Relaxed structures from a DFT study of one Cr atom on free-standing monolayer 1H-MoTe2 with one Mo vacancy

They can include metastable forms and reference structures, such as a clean host or a free molecule. Learned potentials proposed many of the starting structures, and made any amorphous part.

A slab (CrMo20Te42, net moment 6 μB), relaxed in r2SCAN+rVV10:
63
Lattice="15.928 3.0653 0 -10.6187 12.2614 0 0 0 18" pbc="T T F"
Te -5.272 11.202 6.345
Te 3.515 2.024 6.436
Te 7.064 2.021 6.413
Te -1.762 5.112 6.419
Te 1.763 5.128 6.383
Te 5.292 5.1 6.408
Te 8.845 5.084 6.431
Te -7.052 8.142 6.377
Te -3.542 8.149 6.414
Te 10.621 8.142 6.406
Te 0.006 8.154 6.409
Te 3.537 8.165 6.417
Te 7.086 8.16 6.417
Te -1.761 11.214 6.416
Te 1.751 11.227 6.387
Te 5.302 11.227 6.383
Te -0.035 14.266 6.369
Te 12.405 5.077 6.498
Te -8.833 11.235 6.52
Te -0.003 1.919 6.608
Te 3.552 14.331 6.568
Mo 8.848 3.015 8.213
Mo 5.303 3.064 8.204
Mo 1.781 3.166 8.222
Mo -3.56 6.11 8.212
Mo 0.023 6.125 8.227
Mo 3.518 6.119 8.213
Mo 7.058 6.11 8.208
Mo 10.591 6.137 8.232
Mo -5.32 9.203 8.196
Mo -1.762 9.165 8.204
Mo 1.759 9.198 8.206
Mo 5.311 9.199 8.2
Mo 8.875 9.185 8.207
Mo -6.93 12.204 8.213
Mo -3.551 12.219 8.199
Mo 3.515 12.172 8.207
Mo 7.108 12.156 8.186
Mo 0.005 12.26 8.211
Mo 12.23 2.977 8.258
Mo -1.771 3.146 8.26
Te -8.813 11.217 9.887
Te 3.503 14.279 9.936
Te 0.045 1.88 9.956
Te 3.536 2.02 9.985
Te 7.054 2.014 9.995
Te 5.294 5.096 10.01
Te 8.816 5.079 10.003
Te 12.344 5.066 10.02
Te -7.06 8.161 10.015
Te -3.553 8.171 9.991
Te 0.012 8.183 10.012
Te 3.543 8.174 9.994
Te 7.079 8.165 9.991
Te 10.609 8.167 10.029
Te -1.77 11.21 9.992
Te 1.753 11.225 10.029
Te 5.316 11.228 10.006
Te 1.768 5.125 10.064
Te -1.767 5.203 10.054
Te -5.259 11.196 10.055
Te -0.085 14.237 10.082
Cr -1.616 3.015 11.655

A slab (CrMo20Te42, net moment 6 μB), relaxed in r2SCAN+rVV10:
63
Lattice="15.928 3.0653 0 -10.6187 12.2614 0 0 0 18" pbc="T T F"
Te 1.753 5.091 6.448
Te -1.769 5.175 6.389
Te 1.736 11.232 6.402
Te -0.119 14.269 6.361
Te 3.523 1.985 6.522
Te 7.03 2.036 6.483
Te 5.281 5.104 6.487
Te 8.816 5.101 6.459
Te 12.368 5.125 6.457
Te -7.045 8.184 6.508
Te -3.544 8.182 6.501
Te 0.012 8.166 6.483
Te 3.553 8.191 6.481
Te 7.086 8.187 6.493
Te 10.627 8.19 6.467
Te -5.309 11.226 6.521
Te -1.778 11.227 6.47
Te 3.425 14.34 6.473
Te -0.062 1.945 6.631
Te 5.379 11.301 6.553
Te -8.898 11.288 6.807
Mo 12.141 3.019 8.196
Mo -1.816 3.233 8.23
Mo 10.584 6.14 8.242
Mo 3.436 12.203 8.229
Mo 0.003 12.282 8.243
Mo 8.827 3.042 8.257
Mo 1.812 3.115 8.289
Mo 5.279 3.066 8.295
Mo -3.505 6.118 8.274
Mo -0.01 6.092 8.264
Mo 3.501 6.135 8.272
Mo 7.068 6.125 8.27
Mo -5.299 9.186 8.333
Mo -1.756 9.191 8.274
Mo 1.776 9.224 8.265
Mo 5.314 9.189 8.29
Mo 8.887 9.196 8.29
Mo -3.518 12.253 8.285
Mo 7.226 12.21 8.395
Mo -6.953 12.262 8.394
Te 3.618 14.469 9.703
Te -0.038 1.904 9.847
Te 12.377 5.101 9.983
Te 7.068 2.05 10.074
Te 3.536 2.072 10.131
Te -1.752 5.127 10.124
Te 1.746 5.117 10.099
Te 5.289 5.127 10.068
Te 8.842 5.098 10.051
Te 10.648 8.146 10.069
Te -3.495 8.153 10.085
Te 0.02 8.165 10.051
Te 3.526 8.177 10.069
Te 7.093 8.162 10.071
Te -1.734 11.236 10.062
Te 1.739 11.262 10.084
Te 5.29 11.263 10.068
Te -0.06 14.279 10.102
Te -6.985 8.092 10.174
Te -5.189 11.218 10.155
Te -8.518 11.111 10.381
Cr 5.162 13.543 11.639

A slab (CrMo20Te42), relaxed in r2SCAN+rVV10:
63
Lattice="15.928 3.0653 0 -10.6187 12.2614 0 0 0 18" pbc="T T F"
Te -1.79 5.139 6.64
Te -7.072 8.171 6.637
Te 10.582 2.04 6.675
Te 3.501 2.054 6.675
Te 7.042 2.056 6.67
Te 1.752 5.143 6.667
Te 5.286 5.128 6.672
Te 8.837 5.115 6.669
Te 12.397 5.084 6.74
Te -3.567 8.196 6.67
Te -0.021 8.178 6.671
Te 3.529 8.212 6.665
Te 7.061 8.199 6.68
Te 10.616 8.16 6.67
Te -5.314 11.247 6.656
Te -1.778 11.256 6.67
Te 1.732 11.252 6.675
Te 5.281 11.295 6.737
Te -0.027 2.008 6.912
Te -8.892 11.262 6.899
Te 3.651 14.395 7.063
Mo 5.266 3.077 8.469
Mo 8.804 3.067 8.468
Mo -1.853 3.227 8.531
Mo 1.828 3.165 8.506
Mo -0.034 6.131 8.475
Mo 7.068 6.14 8.461
Mo 10.594 6.125 8.484
Mo -3.547 6.154 8.461
Mo 3.519 6.179 8.463
Mo -5.346 9.213 8.474
Mo -1.791 9.213 8.459
Mo 1.739 9.201 8.467
Mo 5.287 9.215 8.485
Mo 8.865 9.21 8.461
Mo 7.169 12.144 8.524
Mo -6.977 12.306 8.502
Mo -3.549 12.262 8.463
Mo -0.026 12.27 8.498
Mo 12.222 3.045 8.557
Mo 3.427 12.168 8.555
Te 10.474 2.024 10.339
Te 3.538 2.073 10.302
Te 7.033 2.054 10.258
Te 5.292 5.136 10.251
Te 8.815 5.115 10.268
Te 12.354 5.129 10.306
Te -1.818 5.228 10.331
Te 1.774 5.202 10.295
Te -7.013 8.108 10.329
Te -3.558 8.198 10.254
Te -0.033 8.183 10.258
Te 3.522 8.202 10.273
Te 7.076 8.183 10.251
Te 10.614 8.173 10.26
Te -8.636 11.114 10.337
Te -5.258 11.235 10.302
Te -1.8 11.236 10.272
Te 1.666 11.167 10.339
Te 5.302 11.238 10.302
Te -0.028 2.33 10.355
Te 3.194 14.13 10.495
Cr 15.886 3.062 11.363

A slab (CrMo20Te42, net moment 2 μB), relaxed in r2SCAN+rVV10:
63
Lattice="15.928 3.0653 0 -10.6187 12.2614 0 0 0 18" pbc="T T F"
Te 3.54 2.047 7.201
Te 7.074 2.043 7.206
Te -1.773 5.123 7.188
Te 1.767 5.124 7.19
Te 5.305 5.113 7.204
Te 8.845 5.106 7.205
Te 12.383 5.11 7.202
Te -7.068 8.169 7.189
Te -3.543 8.177 7.208
Te -0.003 8.172 7.205
Te 3.538 8.178 7.205
Te 7.081 8.175 7.207
Te 10.619 8.173 7.203
Te -5.298 11.235 7.187
Te -1.769 11.241 7.207
Te 1.757 11.232 7.19
Te 5.308 11.237 7.199
Te -0.014 14.298 7.188
Te -0.002 2.03 7.25
Te -8.861 11.247 7.252
Te 3.549 14.312 7.251
Cr -0.002 0.001 9
Mo -1.8 3.109 9
Mo 1.796 3.108 9
Mo 5.306 3.07 9
Mo 8.849 3.058 9
Mo 12.333 3.067 9
Mo -3.538 6.13 9
Mo -0.004 6.126 9
Mo 3.532 6.135 9
Mo 7.076 6.13 9
Mo 10.614 6.131 9
Mo -5.318 9.204 9
Mo -1.769 9.197 9
Mo 1.764 9.198 9
Mo 5.309 9.199 9
Mo 8.857 9.201 9
Mo 3.518 12.215 9
Mo 7.099 12.214 9
Mo -7.026 12.266 9
Mo -3.544 12.256 9
Mo 0.005 12.266 9
Te -0.002 2.03 10.75
Te -8.861 11.247 10.748
Te 3.549 14.312 10.749
Te 3.54 2.047 10.799
Te 7.074 2.043 10.794
Te -1.773 5.123 10.812
Te 1.767 5.124 10.81
Te 5.305 5.113 10.797
Te 8.845 5.106 10.795
Te 12.383 5.11 10.798
Te -7.068 8.169 10.811
Te -3.543 8.177 10.792
Te -0.003 8.172 10.795
Te 3.538 8.178 10.796
Te 7.081 8.176 10.793
Te 10.619 8.173 10.797
Te -5.298 11.235 10.813
Te -1.769 11.241 10.794
Te 1.757 11.232 10.81
Te 5.308 11.237 10.801
Te -0.014 14.298 10.812
